Relaxed structures: I41/amd Mo2N(001) on P63/mmc Mg(10-11)

3 cells of Mo2N(001) on 3 of Mg(10-11), with [110] along [2-1-1-3]; the film is strained by +4.7% and −2.2% in the plane and −0.6% along its normal. The learned potential PET-MAD placed the film on the substrate, for up to three pairs of terminations. DFT then relaxed up to 6 Å on each side of the interface, with the rest of the substrate held and the rest of the film rigid, and the same atoms of each slab alone.

The interface (30 Mg, 36 Mo and 18 N atoms), relaxed in r2SCAN+rVV10:
84
Lattice="1.5709 5.9012 0 -9.4253 0 0 0 0 35.84" pbc="T T F"
Mg -6.28 1.499 6.911
Mg -3.138 1.499 6.911
Mg 0.004 1.499 6.911
Mg -6.28 4.687 7.257
Mg -3.138 4.687 7.257
Mg 0.004 4.687 7.257
Mg -7.851 2.832 9.294
Mg -4.709 2.832 9.294
Mg -1.567 2.832 9.294
Mg -6.282 0.087 9.715
Mg -3.141 0.087 9.715
Mg 0.001 0.087 9.715
Mg -6.284 4.136 11.722
Mg -3.142 4.136 11.722
Mg 0 4.136 11.722
Mg -7.854 1.394 12.124
Mg -4.713 1.394 12.124
Mg -1.571 1.394 12.124
Mg -7.945 5.558 14.153
Mg -1.711 5.186 14.311
Mg 0.227 2.744 14.401
Mg -4.81 5.703 14.358
Mg -6.024 2.899 14.523
Mg -2.924 2.347 14.582
Mg -1.732 0.137 16.836
Mg -4.71 1.041 16.894
Mg -7.673 1.828 16.858
Mg -3.931 4.012 16.855
Mg -6.829 4.827 16.942
Mg -1.079 3.118 17.027
N -1.831 0.031 18.986
N -7.596 1.992 18.987
Mo -2.882 1.979 19.009
Mo 0.798 3.936 19.029
N -3.926 3.955 18.986
Mo -4.959 5.89 19.005
Mo -0.047 1.098 19.112
Mo -5.806 3.042 19.093
Mo -2.138 5.048 19.097
Mo -4.766 1.097 20.785
Mo -1.094 3.065 20.781
Mo -6.849 5.022 20.78
Mo -1.998 0.339 20.997
Mo -7.753 2.306 21.005
Mo -4.088 4.264 20.992
N -6.682 0.275 21.055
N -3.015 2.243 21.061
N 0.651 4.211 21.074
Mo -0.118 1.233 22.863
N -4.853 1.282 22.892
Mo -5.875 3.203 22.863
N -1.188 3.248 22.89
N -6.947 5.216 22.889
Mo -2.215 5.167 22.865
Mo -6.744 0.408 23.131
Mo -3.08 2.376 23.132
Mo 0.584 4.347 23.135
Mo -2.013 0.367 24.728
Mo -7.773 2.335 24.728
Mo -4.107 4.302 24.728
N -0.315 1.605 24.91
N -6.075 3.572 24.91
N -2.409 5.539 24.91
Mo -4.967 1.5 24.991
Mo -1.302 3.467 24.991
Mo -7.062 5.434 24.991
Mo -6.789 0.491 26.838
N -2.159 0.643 26.79
Mo -3.124 2.458 26.838
N -7.918 2.61 26.79
Mo 0.542 4.425 26.838
N -4.253 4.577 26.79
Mo -0.216 1.418 27.002
Mo -5.976 3.385 27.002
Mo -2.31 5.352 27.002
Mo -4.983 1.518 28.647
Mo -1.318 3.485 28.647
Mo -7.077 5.453 28.647
Mo -1.971 0.304 28.755
Mo -7.731 2.271 28.755
Mo -4.066 4.238 28.755
N -6.729 0.375 29.025
N -3.063 2.343 29.025
N 0.602 4.309 29.025

The strained slab of I41/amd Mo2N(001) alone (36 Mo and 18 N atoms), relaxed in r2SCAN+rVV10:
54
Lattice="1.5709 5.9012 0 -9.4253 0 0 0 0 24" pbc="T T F"
N -1.917 0.219 6.848
N -7.677 2.186 6.848
N -4.012 4.154 6.847
Mo -6.649 0.254 7.129
Mo -2.985 2.224 7.129
Mo 0.681 4.189 7.13
Mo -0.041 1.125 7.254
Mo -5.801 3.093 7.254
Mo -2.135 5.06 7.254
Mo -4.745 1.103 8.851
Mo -1.079 3.07 8.851
Mo -6.839 5.037 8.851
Mo -1.925 0.233 8.995
Mo -7.685 2.2 8.995
Mo -4.02 4.166 8.995
N -6.598 0.157 9.121
N -2.933 2.125 9.121
N 0.733 4.091 9.121
Mo -0.071 1.179 10.941
Mo -5.83 3.146 10.941
Mo -2.165 5.113 10.941
N -4.793 1.204 10.978
N -1.127 3.171 10.979
N -6.887 5.138 10.979
Mo -6.706 0.367 11.199
Mo -3.04 2.334 11.199
Mo 0.625 4.302 11.199
Mo -1.961 0.297 12.802
Mo -7.721 2.264 12.802
Mo -4.056 4.232 12.802
N -0.263 1.535 12.983
N -6.023 3.502 12.983
N -2.358 5.469 12.983
Mo -4.916 1.43 13.065
Mo -1.25 3.397 13.065
Mo -7.01 5.364 13.065
Mo -6.738 0.421 14.912
N -2.107 0.573 14.863
Mo -3.072 2.388 14.912
N -7.867 2.54 14.863
Mo 0.593 4.355 14.912
N -4.202 4.507 14.863
Mo -0.164 1.348 15.076
Mo -5.924 3.315 15.076
Mo -2.259 5.282 15.076
Mo -4.931 1.448 16.721
Mo -1.266 3.415 16.721
Mo -7.026 5.383 16.721
Mo -1.919 0.234 16.829
Mo -7.679 2.201 16.829
Mo -4.014 4.168 16.829
N -6.677 0.305 17.099
N -3.012 2.272 17.099
N 0.654 4.239 17.099
